Relaxed structures: amorphous SiO2/HfO2 with an oxide layer of 50% Be and 50% W

Each slab has the added oxide between SiO2 below and HfO2 above. Learned potentials melted, quenched and relaxed it. DFT then relaxed only its middle, for up to 12 steps.

A slab (Be4Hf24O112Si24W4), relaxed in r2SCAN:
168
Lattice="10.5 0 0 0 10.5 0 0 0 29" pbc="T T F"
O 0.204 5.249 5.136
O 2.096 7.242 5.269
O 9.776 2.42 5.391
O 7.091 1.838 5.536
O 10 7.893 5.492
O 7.37 8.236 5.474
O 4.869 7.239 5.605
O 8.949 10.359 5.6
Si 0.604 6.722 5.756
Si 8.625 1.405 6.022
Si 10.411 3.842 5.973
O 4.255 3.054 6.141
Si 3.409 7.758 6.114
Si 8.78 8.806 6.073
O 3.461 9.398 6.138
Si 6.324 7.329 6.327
Si 5.748 2.313 6.424
O 7.015 5.874 6.516
O 1.421 3.504 6.556
O 5.224 0.851 6.945
O 9.135 4.276 6.886
O 2.651 1.291 7.132
Si 2.862 2.906 7.062
Si 3.783 0.12 7.17
O 6.499 3.457 7.296
Si 7.624 4.631 7.34
O 0.657 6.54 7.374
O 3.221 7.095 7.592
O 8.755 1.414 7.666
O 8.639 8.682 7.721
O 6.136 8.044 7.79
Si 1.826 6.92 8.415
O 3.176 3.6 8.521
O 3.758 9.966 8.63
Si 7.291 8.768 8.681
O 7.843 4.937 8.904
O 7.026 10.352 8.928
Si 8.151 1.019 9.081
O 1.768 8.309 9.287
O 1.975 5.71 9.491
O 9.508 0.579 9.849
O 7.502 2.335 9.768
Si 3.03 9.211 9.831
Si 2.447 4.207 9.863
O 7.492 8.135 10.119
Si 7.687 3.906 10.175
O 1.154 3.443 10.525
O 4.074 8.301 10.715
O 2.556 10.445 10.791
O 3.657 4.173 10.948
O 9.064 4.066 10.994
O 6.342 4.189 11.072
Si 9.604 0.408 11.45
Si 10.405 3.411 11.611
Si 4.962 3.777 11.802
O 8.245 10.084 11.773
O 8.783 6.823 11.872
O 0.284 9.923 11.935
O 9.991 1.883 12.034
W 7.805 8.201 12.03
O 4.93 2.171 12.235
Si 1.856 10.147 12.211
O 6.047 7.765 12.341
Si 4.377 8.189 12.316
O 2.435 8.685 12.674
O 0.334 4.224 12.935
O 4.697 9.726 12.943
O 4.814 4.478 13.244
O 3.893 6.923 13.203
O 2.138 0.721 13.39
W 5.228 0.863 13.527
O 6.901 0.835 13.747
O 0.492 6.823 13.716
Be 1.436 8.048 13.679
O 8.507 8.536 13.772
Si 3.897 5.545 14.023
Si 0.745 5.253 14.119
O 2.377 5.086 14.306
Be 9.932 7.96 14.512
O 0.733 8.995 14.665
Hf 1.38 0.344 15.201
O 4.612 1.054 15.172
O 6.351 7.922 15.324
Be 7.918 8.512 15.285
O 10.034 0.84 15.396
O 4.643 5.783 15.437
O 10.449 4.995 15.495
O 9.126 7.519 15.793
O 7.874 9.792 16.246
O 2.431 1.808 16.348
Si 8.796 0.631 16.395
Be 3.669 0.785 16.425
O 2.797 9.825 16.419
W 5.867 6.699 16.514
O 8.07 2.049 16.563
O 7.285 5.689 16.625
Hf 9.418 5.939 16.949
O 9.398 0.172 17.893
O 4.532 6.437 17.877
O 0.548 6.596 17.934
O 6.263 8.009 17.919
O 4.038 0.587 17.976
O 2.556 7.853 18.012
O 6.137 3.812 18.117
O 3.588 4.103 18.139
O 1.181 3.978 18.209
O 1.443 0.49 18.349
Hf 2.513 2.422 18.335
Hf 7.644 2.67 18.389
O 8.958 4.405 18.424
W 2.698 9.572 18.353
O 6.829 0.635 18.476
Hf 2.465 5.747 18.476
Hf 7.808 9.279 18.499
O 8.762 7.389 18.552
Hf 10.358 0.525 19.692
Hf 5.286 0.664 19.704
O 9.205 2.187 19.734
Hf 10.399 3.888 19.713
Hf 5.016 4.099 19.675
Hf 5.221 7.357 19.684
Hf 10.384 7.592 19.663
O 3.967 9.332 19.673
O 3.937 2.262 19.834
O 1.293 9.156 19.898
O 9.233 9.363 20.034
O 1.211 2.261 20.132
O 3.671 5.9 20.078
O 6.441 2.387 20.228
O 0.948 5.776 20.188
O 6.341 5.804 20.172
O 6.455 9.191 20.156
O 0.024 0.529 21.823
O 5.272 0.528 21.824
O 0.023 4.027 21.82
O 5.272 4.028 21.825
O 0.022 7.534 21.822
O 5.273 7.527 21.822
O 2.552 0.532 22.017
O 7.802 0.526 22.022
O 2.551 4.031 22.019
O 7.8 4.025 22.019
O 2.55 7.533 22.014
O 7.801 7.529 22.02
Hf 1.437 2.281 22.305
Hf 6.686 2.275 22.309
Hf 1.437 5.783 22.302
Hf 6.687 5.777 22.307
Hf 1.434 9.283 22.303
Hf 6.686 9.278 22.308
Hf 4.02 0.529 23.409
Hf 9.274 0.527 23.41
Hf 4.023 4.03 23.41
Hf 9.274 4.026 23.406
Hf 4.021 7.531 23.405
Hf 9.273 7.53 23.408
O 0.068 2.281 23.779
O 2.875 2.282 23.834
O 5.317 2.278 23.782
O 8.127 2.278 23.836
O 0.069 5.782 23.776
O 2.877 5.783 23.829
O 5.319 5.782 23.782
O 8.129 5.777 23.831
O 0.065 9.283 23.778
O 2.87 9.282 23.833
O 5.311 9.278 23.776
O 8.122 9.278 23.841

A slab (Be4Hf24O112Si24W4), relaxed in r2SCAN:
168
Lattice="10.5 0 0 0 10.5 0 0 0 29" pbc="T T F"
O 7.592 0.254 5.217
O 5.003 0.852 5.208
O 8.409 8.034 5.223
O 10.147 10.115 5.443
O 2.281 0.068 5.494
O 7.334 5.437 5.595
O 4.732 4.597 5.657
Si 8.635 9.6 5.745
O 6.743 2.852 5.763
Si 6.46 1.243 5.878
O 2.041 4.934 5.931
Si 3.574 0.929 6.006
O 3.147 2.494 5.961
O 9.927 5.965 6.028
Si 8.407 6.592 6.053
Si 6.264 4.363 6.213
Si 3.355 4.049 6.346
Si 0.918 10.482 6.392
Si 0.693 5.272 6.799
O 0.814 1.424 7.114
O 8.428 9.501 7.354
O 3.861 0.274 7.482
O 6.341 0.931 7.47
O 0.218 3.897 7.464
O 7.872 6.981 7.545
O 0.94 9.397 7.596
O 5.873 8.886 7.661
O 6.105 4.55 7.845
O 3.555 4.084 7.972
O 1.153 6.205 8.026
Si 7.405 8.448 8.05
Si 5.293 10.36 8.123
Si 0.314 2.493 8.205
O 9.287 2.164 8.598
Si 4.897 4.13 8.885
O 1.407 2.566 9.346
Si 0.784 9.485 9.308
O 5.309 2.752 9.624
Si 0.625 6.234 9.601
O 7.552 8.59 9.638
O 5.324 0.136 9.71
O 9.96 10.428 9.796
O 0.807 7.892 9.86
Si 9.172 1.385 10.001
O 4.802 5.31 9.971
O 9.558 5.986 9.996
O 1.956 10.304 10.14
O 7.604 1.317 10.304
Si 5.99 1.48 10.354
O 1.154 4.835 10.537
Si 0.925 3.16 10.773
O 9.893 2.524 10.998
O 7.29 5.209 11.029
Si 5.741 5.783 11.202
O 5.827 7.397 11.205
Si 7.137 8.382 11.194
Si 8.668 5.982 11.346
Si 2.069 0.501 11.645
O 1.76 2.152 11.751
O 8.371 7.491 11.827
O 5.706 1.604 11.944
O 7.008 9.685 12.054
O 3.437 0.398 12.403
O 5.183 5.12 12.537
O 0.992 10.024 12.487
Be 6.627 0.488 12.705
O 9.415 5.341 12.712
Be 4.492 1.3 13.006
Be 5.456 3.849 13.23
O 7.781 1.343 13.433
O 5.436 0.147 13.926
O 4.488 2.736 13.895
O 1.358 5.118 13.883
O 0.395 7.654 13.914
Si 0.66 9.293 13.857
O 5.478 7.718 14.029
W 10.392 5.879 14.199
O 10.295 2.223 14.26
O 9.665 9.818 14.286
W 9.07 1.084 14.598
O 6.343 4.101 14.607
O 8.036 6.816 14.955
W 5.608 9.21 14.994
O 1.762 9.646 15
Si 5.051 3.302 15.331
Be 8.463 8.242 15.339
Hf 6.263 6.063 15.369
O 7.33 9.345 15.425
O 10.078 5.306 15.896
O 4.323 4.618 15.981
O 8.407 1.454 16.211
Si 1.777 0.032 16.361
O 5.445 2.205 16.42
O 5.326 7.613 16.404
O 4.538 9.921 16.356
O 2.721 1.302 16.515
O 9.586 8.41 16.454
O 0.27 0.414 16.753
O 6.364 5.408 17.322
O 2.328 9.543 17.619
Hf 4.354 1.218 17.73
O 0.465 3.147 17.691
O 2.989 6.527 17.758
Hf 4.14 8.334 17.849
Hf 9.605 1.558 17.932
O 8.456 3.306 17.928
O 8.354 6.696 17.913
Hf 9.823 4.858 17.975
Hf 4.415 5.03 18.03
O 8.479 10.043 18.097
O 3.56 3.159 18.171
W 9.344 8.26 18.201
O 0.203 6.821 18.258
O 5.212 9.819 18.743
O 6.01 1.608 19.007
O 5.163 7.075 19.037
Hf 1.849 3.057 19.262
Hf 6.93 6.339 19.333
O 0.58 1.329 19.427
Hf 7.158 3.169 19.442
Hf 1.844 6.51 19.42
O 0.083 8.961 19.391
Hf 7.01 10.313 19.439
O 0.669 4.766 19.511
Hf 1.705 10.16 19.494
O 5.782 4.582 19.596
O 3.124 1.186 19.731
O 7.96 8.294 19.769
O 2.872 8.351 19.839
O 8.382 1.405 19.87
O 3.108 4.934 19.866
O 8.43 4.898 19.873
O 1.92 3.092 21.514
O 7.168 3.096 21.525
O 1.917 6.596 21.518
O 7.164 6.598 21.531
O 1.915 10.087 21.514
O 7.163 10.091 21.527
O 4.448 3.091 21.715
O 9.695 3.093 21.719
O 4.447 6.592 21.712
O 9.693 6.593 21.719
O 4.444 10.089 21.72
O 9.691 10.089 21.723
Hf 3.335 1.34 21.997
Hf 8.583 1.341 22.009
Hf 3.333 4.841 21.997
Hf 8.581 4.842 22.012
Hf 3.33 8.34 22
Hf 8.577 8.341 22.013
Hf 0.673 3.089 23.102
Hf 5.918 3.09 23.109
Hf 0.668 6.59 23.105
Hf 5.912 6.59 23.112
Hf 0.671 10.087 23.104
Hf 5.917 10.089 23.112
O 1.966 1.338 23.468
O 4.771 1.342 23.531
O 7.213 1.343 23.48
O 10.026 1.341 23.531
O 1.966 4.837 23.471
O 4.77 4.843 23.529
O 7.213 4.838 23.486
O 10.025 4.843 23.533
O 1.966 8.343 23.478
O 4.769 8.337 23.531
O 7.213 8.345 23.492
O 10.024 8.338 23.536

A slab (Be4Hf24O112Si24W4), relaxed in r2SCAN:
168
Lattice="10.5 0 0 0 10.5 0 0 0 29" pbc="T T F"
O 1.678 7.81 5.067
O 2.26 10.498 5.299
O 1.025 2.388 5.509
O 9.948 6.637 5.532
O 1.518 5.007 5.564
O 4.038 8.484 5.719
O 7.526 5.428 5.838
Si 1.042 6.544 5.848
Si 2.509 8.99 5.825
Si 2.102 1.363 6.175
O 3.497 2.172 6.164
O 5.747 3.474 6.239
O 5.216 6.1 6.199
O 5.687 0.768 6.324
Si 0.705 3.779 6.284
O 9.637 4.157 6.257
Si 9.001 5.64 6.386
Si 6.244 4.941 6.685
Si 4.938 7.596 6.727
Si 4.978 2.168 6.779
O 6.199 8.6 6.999
O 1.365 6.654 7.447
O 2.074 9.091 7.377
Si 6.011 10.142 7.466
O 1.629 1.094 7.723
O 0.963 3.523 7.886
O 8.922 6.267 7.878
O 7.383 0.137 8.133
O 4.189 7.248 8.095
O 9.574 1.588 8.183
O 6.573 4.87 8.292
O 4.911 2.234 8.422
Si 1.471 7.997 8.373
Si 0.591 2.062 8.526
O 4.709 10.22 8.491
O 10.448 8.305 8.8
Si 8.236 1.189 9.002
O 7.521 2.598 9.198
Si 9.428 7.083 9.199
Si 4.62 1.033 9.455
Si 7.012 4.056 9.625
Si 3.861 7.317 9.693
O 2.322 7.84 9.716
O 8.152 7.713 10.014
O 0.806 1.727 10.066
O 3.902 5.777 10.178
O 10.232 6.11 10.247
O 5.886 0.926 10.425
O 8.423 0.496 10.513
O 3.427 1.344 10.47
O 8.183 4.698 10.525
O 5.757 3.94 10.604
O 4.74 8.235 10.648
Si 9.613 4.97 11.231
Si 4.584 4.823 11.268
Si 7.012 0.503 11.42
O 0.015 3.655 11.371
Si 0.522 2.143 11.616
Si 8.001 8.205 11.562
O 3.504 3.741 11.742
O 6.777 9.397 11.697
Be 9.571 10.39 11.707
Si 3.38 2.148 11.912
Be 5.309 8.654 11.939
O 9.313 8.963 12.039
O 10.078 1.1 12.34
O 1.887 1.988 12.463
O 5.119 5.654 12.521
O 7.317 7.07 12.459
O 7.103 1.469 12.663
O 9.509 5.448 12.777
O 4.465 1.513 12.903
Si 5.985 6.72 13.367
O 5.136 8.138 13.403
Si 5.868 1.582 13.789
O 0.494 7.044 14.1
O 10.34 3.376 14.385
O 5.923 0.14 14.489
O 5.982 3.01 14.502
W 10.216 5.165 14.523
O 2.508 9.199 14.679
O 6.382 6.103 14.766
W 0.903 8.479 15.101
Be 0.738 2.356 15.192
O 2.22 2.884 15.168
O 10.105 9.668 15.2
Hf 4.493 9.449 15.298
O 3.904 5.188 15.415
O 8.885 5.446 15.523
O 1.16 5.134 15.794
Hf 5.868 4.524 15.856
O 0.402 1.44 16.32
W 2.766 4.132 16.313
Be 9.831 0.269 16.431
O 4.248 0.427 16.477
O 8.32 0.863 16.573
O 4.643 8.014 16.611
O 0.977 7.79 16.694
O 4.452 3.241 16.774
O 7.313 3.371 16.786
W 7.707 1.992 17.796
O 5.712 5.468 17.822
O 2.319 2.878 17.865
O 10.105 10.269 17.938
O 2.678 5.371 17.954
Hf 4.118 1.597 18.073
O 9.906 5.132 18.191
O 2.518 0.332 18.258
O 6.166 1.015 18.262
Hf 4.267 6.983 18.274
Hf 0.799 1.44 18.415
O 9.424 2.355 18.434
Hf 0.745 6.578 18.459
O 2.454 7.809 18.823
O 7.63 8.739 19.027
O 7.434 3.127 19.423
O 4.734 8.539 19.442
O 4.423 3.208 19.508
O 10.304 7.823 19.52
Hf 9.393 9.507 19.628
Hf 2.563 4.133 19.728
Hf 9.399 4.084 19.712
Hf 6.053 4.6 19.675
Hf 2.767 9.549 19.742
Hf 6.25 9.902 19.696
O 0.863 2.992 19.883
O 4.317 0.455 20.082
O 4.345 5.758 20.137
O 0.873 0.15 20.155
O 7.942 0.482 20.211
O 7.858 5.479 20.208
O 1.108 5.582 20.189
O 2.631 4.449 21.819
O 6.133 4.449 21.82
O 9.634 4.45 21.822
O 2.633 9.699 21.808
O 6.13 9.701 21.808
O 9.633 9.704 21.806
O 2.632 1.725 22.003
O 6.132 1.726 22.006
O 9.632 1.73 22.004
O 2.633 6.973 22.014
O 6.134 6.973 22.012
O 9.633 6.976 22.002
Hf 0.882 0.611 22.29
Hf 4.381 0.609 22.288
Hf 7.882 0.612 22.289
Hf 0.882 5.859 22.303
Hf 4.383 5.859 22.304
Hf 7.883 5.858 22.304
Hf 2.632 3.191 23.398
Hf 6.132 3.191 23.4
Hf 9.633 3.192 23.402
Hf 2.633 8.447 23.395
Hf 6.134 8.448 23.395
Hf 9.633 8.446 23.389
O 0.882 2.042 23.821
O 4.381 2.042 23.819
O 7.882 2.042 23.823
O 0.884 4.485 23.775
O 4.381 4.484 23.773
O 7.881 4.484 23.776
O 0.878 7.297 23.824
O 4.383 7.298 23.827
O 7.886 7.298 23.824
O 0.881 9.737 23.761
O 4.38 9.738 23.762
O 7.879 9.737 23.758

A slab (Be4Hf24O112Si24W4), relaxed in r2SCAN:
168
Lattice="10.5 0 0 0 10.5 0 0 0 29" pbc="T T F"
O 5.72 2.302 5.137
O 0.426 2.668 5.072
O 3.056 2.138 5.194
O 8.345 2.953 5.224
O 6.562 4.777 5.702
Si 6.883 3.196 5.832
Si 9.728 3.36 5.932
Si 4.426 1.811 5.985
Si 1.737 2.535 6.028
O 4.343 6.039 6.027
O 10.031 4.957 6.058
O 3.531 8.483 6.105
O 1.696 6.511 6.206
O 4.562 0.267 6.361
Si 3.181 6.99 6.607
O 1.871 3.975 6.796
Si 5.746 5.693 6.751
Si 0.891 5.282 6.897
O 1.403 1.349 7.104
O 6.633 6.939 7.239
Si 4.098 9.515 7.228
O 4.299 2.592 7.408
O 6.863 2.815 7.427
O 9.836 2.84 7.487
O 9.449 0.381 7.962
Si 0.095 1.511 8.059
O 5.412 4.876 8.113
O 5.341 8.984 8.117
Si 5.512 3.273 8.227
O 3.284 7.019 8.242
O 7.892 8.933 8.289
O 0.522 5.616 8.436
Si 6.588 8.017 8.444
O 2.936 9.624 8.38
Si 8.487 10.186 9.085
Si 2.789 8.258 9.194
O 1.215 8.048 9.427
O 7.332 0.702 9.611
O 0.483 1.661 9.615
O 5.661 2.761 9.745
Si 0.634 6.561 9.719
O 6.484 7.267 9.876
O 9.71 6.841 10.396
O 9.133 9.505 10.415
Si 6.148 1.395 10.464
O 3.686 8.434 10.514
O 4.802 0.475 10.582
O 1.71 5.925 10.744
Si 0.977 1.883 11.139
O 2.477 2.405 11.226
Si 9.305 8.14 11.288
Si 4.499 9.58 11.335
Si 6.481 7.524 11.486
O 5.962 9.031 11.7
O 0.033 3.023 11.861
O 0.759 0.493 11.983
O 6.692 1.722 11.981
O 7.985 7.59 12.05
Si 2.057 5.903 12.307
O 5.493 6.54 12.296
O 3.349 4.838 12.395
O 10.43 8.513 12.379
Be 2.951 3.077 12.475
O 3.699 9.734 12.715
O 5.742 4.031 12.884
O 2.583 7.283 12.938
O 0.77 5.31 13.082
Si 4.822 5.313 13.105
Si 0.388 9.898 13.096
Si 0.409 3.723 13.272
O 3.994 2.295 13.501
W 5.821 2.176 13.596
Si 2.96 8.69 13.697
O 1.851 3.113 13.775
O 1.613 9.492 14.076
O 9.742 10.403 14.115
O 5.786 0.525 14.322
O 9.757 3.437 14.325
O 4.342 5.623 14.64
Be 3.068 2.855 14.7
O 3.846 8.295 14.991
O 6.373 2.947 15.085
Be 3.469 6.761 15.43
O 7.49 9.385 15.548
O 6.693 5.427 15.78
O 9.029 1.554 15.866
W 9.106 9.998 15.859
O 3.721 3.205 16.024
O 9.996 8.436 15.963
O 3.748 0.523 16.141
O 2.067 6.629 16.064
W 9.834 3.19 16.239
O 9.886 5.063 16.245
Hf 5.486 9.967 16.156
W 5.435 4.43 16.349
O 1.013 2.78 16.556
Be 3.017 9.8 16.847
Hf 0.366 6.724 16.866
O 6.481 0.419 17.428
O 4.451 5.631 17.382
O 1.73 10.434 17.368
Hf 2.819 1.825 17.521
O 4.186 8.964 17.541
O 6.222 3.526 17.645
O 9.352 10.396 17.652
O 9.14 3.183 17.982
O 0.449 8.196 18.482
O 0.56 5.536 18.579
O 7.523 8.573 18.556
O 3.607 3.354 18.752
O 7.512 5.609 18.802
O 3.881 0.86 18.946
O 1.116 1.838 19.038
Hf 0.562 10.259 19.028
Hf 7.471 10.46 19.123
Hf 7.588 3.761 19.332
Hf 4.034 5.522 19.361
O 2.819 7.128 19.531
Hf 0.582 3.68 19.57
Hf 4.06 8.813 19.584
O 6.665 1.875 19.683
O 5.318 7.089 19.821
Hf 7.431 7.209 19.884
Hf 4.732 2.265 19.992
Hf 0.712 7.004 20.04
O 5.614 4.302 20.212
O 2.197 9.668 20.185
O 5.792 9.812 20.223
O 9.306 10.256 20.166
O 9.326 4.149 20.306
O 2.193 4.712 20.31
O 9.331 6.946 20.443
O 0.544 8.45 21.845
O 7.55 8.445 21.847
O 4.045 8.45 21.845
O 0.544 3.198 21.855
O 4.047 3.198 21.852
O 7.554 3.196 21.856
O 0.544 0.477 22.039
O 4.048 0.476 22.041
O 7.547 0.473 22.037
O 0.542 5.724 22.047
O 4.044 5.723 22.049
O 7.547 5.722 22.048
Hf 2.292 4.609 22.338
Hf 5.795 4.611 22.339
Hf 9.294 4.606 22.342
Hf 2.294 9.862 22.325
Hf 5.796 9.86 22.329
Hf 9.295 9.856 22.325
Hf 0.544 1.941 23.435
Hf 4.047 1.945 23.434
Hf 7.548 1.938 23.434
Hf 0.543 7.197 23.431
Hf 4.043 7.198 23.432
Hf 7.545 7.196 23.434
O 2.297 3.236 23.809
O 5.794 3.237 23.809
O 9.296 3.233 23.817
O 2.292 8.49 23.797
O 5.791 8.491 23.803
O 9.295 8.488 23.803
O 2.295 0.795 23.854
O 5.8 0.795 23.857
O 9.293 0.79 23.855
O 2.292 6.048 23.862
O 9.293 6.046 23.864
O 5.794 6.051 23.861

A slab (Be4Hf24O112Si24W4), relaxed in r2SCAN:
168
Lattice="10.5 0 0 0 10.5 0 0 0 29" pbc="T T F"
O 8.34 2.939 5.001
O 9.342 5.638 5.241
O 2.795 9.296 5.432
O 4.373 0.968 5.589
O 0.444 3.66 5.6
O 0.24 7.899 5.565
Si 9.357 4.074 5.687
O 2.63 5.498 5.706
O 7.881 7.636 5.962
O 5.598 9.187 6.012
O 5.832 3.13 6.13
Si 9.432 7.019 6.109
Si 4.148 9.952 6.137
O 2.979 3.093 6.206
Si 1.805 4.212 6.331
O 5.072 6.774 6.299
Si 1.552 8.604 6.304
Si 4.413 2.364 6.438
Si 7.42 2.819 6.41
Si 6.339 7.835 6.576
Si 3.541 6.37 6.754
O 8.438 3.956 7.086
O 2.469 7.542 7.169
O 0.802 9.751 7.168
O 7.462 1.465 7.343
O 9.897 6.681 7.649
O 3.784 10.035 7.729
O 1.189 4.68 7.788
O 4.423 2.023 8.026
O 3.766 5.393 8.029
O 6.7 7.83 8.153
Si 0.62 0.262 8.407
O 9.77 1.144 8.394
O 1.883 1.278 8.408
Si 3.447 0.871 8.591
Si 0.252 5.694 8.649
Si 8.202 1.289 8.797
O 7.845 5.596 9.05
Si 7.016 6.922 9.442
O 8.006 2.734 9.519
O 7.504 0.071 9.634
O 10.001 4.466 9.582
Si 4.196 5.762 9.558
O 0.805 6.596 9.831
O 0.767 10.002 9.845
Si 8.361 4.282 9.856
O 5.642 6.305 9.946
O 3.272 7 9.999
O 3.565 0.998 10.225
O 4.006 4.425 10.436
O 7.684 7.999 10.45
O 1.348 2.583 10.552
Si 7.118 9.494 10.834
Be 0.389 3.679 10.877
Si 1.979 6.861 10.943
Si 2.533 1.797 11.243
O 5.534 9.245 11.237
O 7.896 4.502 11.365
Si 0.991 9.741 11.431
O 1.62 8.275 11.602
O 2.162 5.5 11.858
Si 3.463 4.472 11.971
O 1.971 0.466 12.163
O 10.312 4.047 12.171
O 10.147 9.722 12.223
O 7.736 10.022 12.196
O 3.227 2.876 12.292
O 3.753 7.605 12.621
Si 8.799 4.045 12.675
Si 4.8 8.891 12.658
O 4.513 5.173 13.005
O 8.379 2.607 13.195
O 4.167 10.135 13.395
Be 2.902 0.363 13.735
Si 4.519 6.648 13.726
O 5.74 7.899 13.721
W 8.864 9.638 13.677
O 8.518 5.227 13.754
O 9.38 8.007 14.236
O 9.634 0.553 14.442
Be 8.796 1.886 14.419
O 7.363 9.648 14.647
O 2.536 1.075 15.057
Be 6.343 8.565 15.17
Hf 8.731 6.224 15.345
O 4.165 6.506 15.261
O 0.795 3.206 15.467
O 6.052 4.432 15.544
O 1.283 9.056 15.591
O 8.101 2.221 15.735
O 7.087 7.263 15.92
O 0.157 6.449 16.134
W 1.514 1.925 16.332
O 5.688 9.265 16.464
O 5.586 1.897 16.646
W 6.844 3.191 16.562
O 8.553 4.679 16.627
W 0.412 8.13 16.74
O 0.083 1.066 16.999
Hf 4.943 5.792 17
O 9.235 8.713 16.96
Hf 4.776 0.209 17.579
Hf 7.229 8.384 17.724
O 2.297 2.769 17.766
O 2.853 0.034 17.901
O 5.936 4.25 18.019
O 3.269 5.957 17.953
O 7.894 2.865 18.277
O 5.763 7.02 18.308
O 1.28 8.156 18.346
O 7.738 10.353 18.269
Hf 9.255 4.745 18.543
O 8.282 6.555 18.483
Hf 9.291 1.172 18.655
O 0.531 5.452 19.028
O 5.287 9.417 18.96
O 10.313 2.914 19.23
O 5.49 1.467 19.36
Hf 2.175 6.46 19.497
O 0.078 10.478 19.5
Hf 1.957 9.997 19.653
Hf 1.734 3.089 19.774
Hf 6.461 3.194 19.87
Hf 6.778 6.33 19.937
Hf 6.653 10.325 20.014
O 7.427 8.363 20.151
O 2.585 1.353 20.33
O 8.107 4.697 20.273
O 8.036 1.376 20.387
O 2.737 4.702 20.366
O 5.529 4.848 20.397
O 2.782 8.267 20.369
O 1.576 3.058 22.013
O 6.828 3.058 22.003
O 1.578 6.557 22.014
O 6.829 6.558 22.003
O 1.576 10.06 22.014
O 6.827 10.059 22.004
O 4.102 3.054 22.208
O 9.355 3.055 22.203
O 4.103 6.553 22.207
O 9.356 6.555 22.201
O 4.102 10.054 22.208
O 9.354 10.053 22.205
Hf 2.989 1.304 22.5
Hf 8.242 1.304 22.488
Hf 2.989 4.803 22.5
Hf 8.241 4.804 22.488
Hf 2.991 8.303 22.499
Hf 8.242 8.304 22.488
Hf 0.324 3.053 23.596
Hf 5.579 3.053 23.59
Hf 0.324 6.553 23.595
Hf 5.578 6.553 23.589
Hf 0.325 10.053 23.596
Hf 5.578 10.053 23.59
O 1.619 1.307 23.973
O 4.432 1.303 24.021
O 6.871 1.306 23.96
O 9.678 1.304 24.016
O 1.619 4.804 23.971
O 4.431 4.804 24.021
O 6.871 4.806 23.959
O 9.677 4.805 24.017
O 1.619 8.306 23.97
O 4.431 8.303 24.021
O 6.87 8.305 23.958
O 9.677 8.303 24.018
